Relaxed point defects in CsGaSe2 (C2/c)

Each is one defect in a periodic cell, named by the atoms that it adds and removes. Nearby atoms may have rearranged, and its site needn't be the most stable one. Unless it was free, the lattice is the bulk crystal's, which may come from another functional.

Se in place of one Cs atom (Cs11Ga12Se25, charge -1), loosely relaxed in r2SCAN:
48
Lattice="0 -12.6877 0 1.0496 -6.3439 -11.37 11.6353 -6.3439 -0.011" pbc="T T T"
Se 1.255 -15.921 -11.119
Se 2.286 -17.999 -10.866
Se 9.76 -17.531 -10.894
Se 6.269 -11.234 -10.685
Ga 8.043 -18.968 -10.008
Cs 8.065 -14.404 -9.857
Ga 12.019 -12.994 -9.886
Ga 4.405 -12.593 -9.88
Cs 4.476 -8.127 -9.855
Se 6.249 -17.632 -9.045
Se 10.397 -11.479 -9.004
Se 2.657 -11.172 -9.012
Se 8.597 -20.337 -8.105
Se 4.896 -13.893 -7.885
Se 1.05 -7.832 -7.882
Cs 2.574 -16.849 -7.537
Cs 10.744 -17.333 -7.312
Ga 6.878 -18.953 -7.106
Ga 3.07 -12.528 -7.07
Cs 6.98 -10.862 -7.056
Ga 10.883 -12.776 -7.047
Se 1.18 -13.814 -6.298
Se 9.029 -14.057 -6.196
Se 5.127 -7.622 -6.134
Se 7.6 -17.692 -5.173
Se 11.435 -11.418 -5.116
Se 3.642 -11.364 -5.011
Cs 9.601 -8.122 -4.357
Cs 5.753 -14.495 -4.285
Ga 9.559 -12.691 -4.267
Ga 1.802 -12.733 -4.247
Ga 5.796 -6.302 -4.215
Cs 1.857 -8.085 -4.102
Se 7.747 -11.284 -3.486
Se 11.634 -17.759 -3.319
Se 4.025 -4.93 -3.327
Se 2.298 -14.221 -2.386
Se 10.053 -13.927 -2.279
Se 6.489 -7.497 -2.224
Ga 0.503 -12.901 -1.51
Ga 8.262 -12.54 -1.466
Cs 4.515 -10.732 -1.453
Ga 4.681 -6.138 -1.339
Cs 0.533 -4.749 -1.2
Cs 8.52 -17.03 -1.15
Se 6.398 -13.851 -0.652
Se 10.35 -7.821 -0.529
Se 2.922 -7.522 -0.5

Se in place of one Cs atom (Cs11Ga12Se25, charge -2, atomic moments summing to 0.6 μB), relaxed in r2SCAN:
48
Lattice="0 -12.6877 0 1.0496 -6.3439 -11.37 11.6353 -6.3439 -0.011" pbc="T T T"
Se 12.624 -21.82 -11.03
Se 9.798 -17.56 -10.91
Se 2.42 -18.211 -10.818
Se 6.311 -11.254 -10.683
Ga 8.086 -18.986 -9.999
Cs 8.124 -14.414 -9.92
Ga 12.119 -13.013 -9.924
Ga 4.436 -12.6 -9.875
Cs 4.564 -8.166 -9.785
Se 6.325 -17.62 -9.018
Se 10.419 -11.538 -9.047
Se 2.717 -11.133 -9.014
Se 8.627 -20.349 -8.086
Se 4.893 -13.887 -7.862
Se 1.021 -7.869 -7.866
Cs 2.306 -16.63 -7.797
Cs 10.694 -17.294 -7.3
Ga 6.905 -18.968 -7.086
Ga 10.846 -12.818 -7.085
Ga 3.08 -12.488 -7.07
Cs 7.008 -10.865 -7.07
Se 1.137 -13.707 -6.334
Se 8.944 -14.048 -6.241
Se 5.15 -7.643 -6.132
Se 11.373 -11.413 -5.172
Se 7.62 -17.724 -5.136
Se 3.65 -11.342 -5.005
Cs 5.733 -14.523 -4.277
Ga 1.791 -12.711 -4.254
Ga 9.484 -12.664 -4.319
Cs 9.659 -8.115 -4.271
Ga 5.808 -6.343 -4.201
Cs 1.796 -8.068 -4.048
Se 7.691 -11.246 -3.487
Se 11.681 -17.741 -3.259
Se 4.053 -4.968 -3.302
Se 2.295 -14.271 -2.478
Se 10.023 -13.911 -2.37
Se 6.508 -7.566 -2.236
Ga 8.254 -12.537 -1.499
Ga 0.588 -12.915 -1.444
Cs 4.359 -10.823 -1.406
Ga 4.719 -6.194 -1.324
Cs 8.615 -16.999 -1.107
Cs 0.515 -4.848 -1.124
Se 6.405 -13.849 -0.642
Se 10.38 -7.855 -0.555
Se 2.944 -7.55 -0.475
